Relaxed structures: W(110) on MoN(0001) (δ-MoN structure)

The metal film is strained to fit the substrate, and the learned potential PET-MAD placed it. DFT then relaxed the substrate's upper half and the film's two nearest planes, with the rest of the film rigid.

The strained film alone (32 W atoms), relaxed in r2SCAN+rVV10:
32
Lattice="5.7234 0 0 0 9.9133 0 0 0 29.8907" pbc="T T F"
W 2.833 1.618 17.557
W 5.691 1.62 17.56
W 0.992 4.078 17.739
W 3.854 4.073 17.741
W 0.1 6.594 17.72
W 2.961 6.593 17.722
W 1.956 9.089 17.704
W 4.819 9.082 17.704
W 0.523 0.46 19.928
W 3.383 0.459 19.928
W 2.689 2.92 19.943
W 5.552 2.92 19.943
W 1.943 5.384 19.892
W 4.804 5.384 19.892
W 1.15 7.861 19.884
W 4.012 7.861 19.883
W 1.578 1.676 22.147
W 4.44 1.676 22.147
W 0.863 4.155 22.147
W 3.725 4.155 22.147
W 0.147 6.633 22.147
W 3.009 6.633 22.147
W 2.294 9.111 22.147
W 5.156 9.111 22.147
W 0.505 0.437 24.382
W 3.367 0.437 24.382
W 2.651 2.915 24.382
W 5.513 2.915 24.382
W 1.936 5.394 24.382
W 4.798 5.394 24.382
W 1.221 7.872 24.382
W 4.082 7.872 24.382

The substrate's slab alone (32 Mo and 32 N atoms), relaxed in r2SCAN+rVV10:
64
Lattice="5.7234 0 0 0 9.9133 0 0 0 29.8907" pbc="T T F"
N 1.433 0.835 5.507
N 4.284 0.833 5.5
N 2.853 3.297 5.509
N 1.422 5.79 5.5
N 4.294 5.792 5.507
N 5.715 8.253 5.509
Mo 2.859 0.045 6.609
Mo 1.474 2.451 6.612
Mo 4.248 2.454 6.607
Mo 5.721 5.002 6.609
Mo 1.387 7.411 6.607
Mo 4.335 7.408 6.612
Mo 5.722 0 6.669
Mo 2.86 4.957 6.669
N 0.003 3.298 7.914
N 2.865 8.255 7.914
N 1.44 0.82 8.093
N 4.271 0.84 8.061
N 2.863 3.303 8.106
N 1.409 5.797 8.061
N 4.302 5.777 8.093
N 0.001 8.26 8.106
Mo 1.321 2.517 9.449
Mo 4.182 7.473 9.449
Mo 5.654 0.058 9.484
Mo 4.413 2.506 9.453
Mo 0.048 4.83 9.457
Mo 2.792 5.015 9.484
Mo 1.551 7.462 9.453
Mo 2.91 9.787 9.457
N 2.862 1.652 10.747
N 0 6.609 10.747
N 0 1.651 10.925
N 1.432 4.131 10.925
N 4.292 4.131 10.925
N 2.862 6.608 10.925
N 1.43 9.088 10.925
N 4.293 9.088 10.925
Mo 2.843 0.135 12.288
Mo 1.479 2.418 12.268
Mo 4.227 2.41 12.273
Mo 2.889 4.944 12.286
Mo 5.705 5.091 12.288
Mo 1.365 7.367 12.273
Mo 4.341 7.374 12.268
Mo 0.027 9.9 12.286
N 4.307 0.839 13.704
N 5.715 3.325 13.673
N 1.446 5.795 13.704
N 2.853 8.281 13.673
N 1.426 0.839 13.761
N 4.287 5.796 13.761
Mo 1.454 2.534 14.991
Mo 4.315 7.49 14.991
Mo 2.899 0.019 15.077
Mo 5.704 0.053 15.108
Mo 4.296 2.472 15.075
Mo 0.038 4.976 15.077
Mo 2.842 5.009 15.108
Mo 1.435 7.429 15.075
N 2.855 3.319 16.066
N 5.717 8.276 16.066
N 4.298 0.86 16.213
N 1.437 5.816 16.213

The strained film alone (32 W atoms), relaxed in r2SCAN+rVV10:
32
Lattice="5.7234 0 0 0 9.9133 0 0 0 29.8907" pbc="T T F"
W 0.304 0.087 18.432
W 3.165 0.087 18.432
W 2.45 2.565 18.432
W 5.312 2.565 18.432
W 1.735 5.044 18.432
W 4.596 5.044 18.432
W 1.019 7.522 18.432
W 3.881 7.522 18.432
W 1.377 1.326 20.594
W 4.238 1.326 20.594
W 0.661 3.804 20.594
W 3.523 3.804 20.594
W 2.807 6.282 20.594
W 5.669 6.282 20.594
W 2.092 8.761 20.594
W 4.954 8.761 20.594
W 0.303 0.086 22.829
W 3.164 0.086 22.829
W 2.449 2.564 22.829
W 5.311 2.564 22.829
W 1.734 5.043 22.829
W 4.595 5.043 22.829
W 1.018 7.521 22.829
W 3.88 7.521 22.829
W 1.376 1.325 25.064
W 4.238 1.325 25.064
W 0.66 3.804 25.064
W 3.522 3.804 25.064
W 2.807 6.282 25.064
W 5.668 6.282 25.064
W 2.091 8.76 25.064
W 4.953 8.76 25.064
